Computed properties of Nb10MoW (C2/m)

Nb10MoW was built from V5Mo (P-3m1; itself a constructed crystal) by replacing V by Nb, then replacing 50% of the Mo by W in an ordered pattern.

We optimised the atoms and lattice with plane-wave PBEsol in our DFT code, keeping the symmetry. We then ran the hybrid HSE06 (our DFT code) on the result. For comparison we relaxed it with the machine-learned potential PET-MAD-S 1.6.

Computing times, on virtual CPUs of a shared AMD EPYC server
Method | k-points | One run
PBEsol (our DFT code) | 8×8×8 | 2.7 min on 2 CPUs
r2SCAN (VASP) | 8×8×8 | not given
HSE06 (our DFT code) | 8×8×8 | 2.3 min on 16 CPUs
HSEsol (our DFT code) | 8×8×8 | 2.7 min on 16 CPUs
PET-MAD-S 1.6 | n/a | under 1 s on 1 CPU
One run is the wall time to compute the 12-atom cell from scratch, at fixed geometry with those k-points, plus any analysis of its bands, orbitals and charges, which differs between methods.

HSE06 tends to make a metal's bands too wide and its moments too large, so a GGA is often nearer to measurement. The density of states is a broadened average over interpolated bands, and can be 20% or more from the value at the Fermi level itself. The k-mesh alone can make changes of about 3% in the density of states, so its trend here is hardly resolved.

The crystal is monoclinic (C2/m). Its primitive cell in fractional coordinates:
a, b, c = 4.577, 7.27, 7.266 Å; α, β, γ = 78.27°, 108.36°, 71.65°
Nb 0.0005 0.9989 0.9998
Nb 0.9995 0.5011 0.5002
Nb 0.6678 0.4159 0.7515
Nb 0.6656 0.9181 0.2493
Nb 0.3344 0.5819 0.2507
Nb 0.3322 0.0841 0.7485
Nb 0.6661 0.6653 0.9975
Nb 0.6672 0.1638 0.4981
Nb 0.3328 0.3362 0.0019
Nb 0.3339 0.8347 0.5025
W 0 0.25 0.25
Mo 0 0.75 0.75

Property | PBEsol | HSE06 | PET-MAD-S 1.6
Formation energy (eV/atom) | −0.029 | n/a | −0.015
Volume per atom (Å³) | 17.10 | n/a | 17.76
Bulk modulus (GPa) | 199 | n/a | 122
Density of states within 0.4 eV of E_F (states/eV per atom) | 1.18 | 1.00 | n/a
Shear modulus (GPa) | 36 | n/a | 23
Debye temperature from elasticity (K) | 251 | n/a | 203

It has no band gap in PBEsol, and the states at the Fermi level are mainly Nb d. It has none in HSE06 or HSEsol either.

At 0 K, PBEsol finds no imaginary vibration at the zone centre.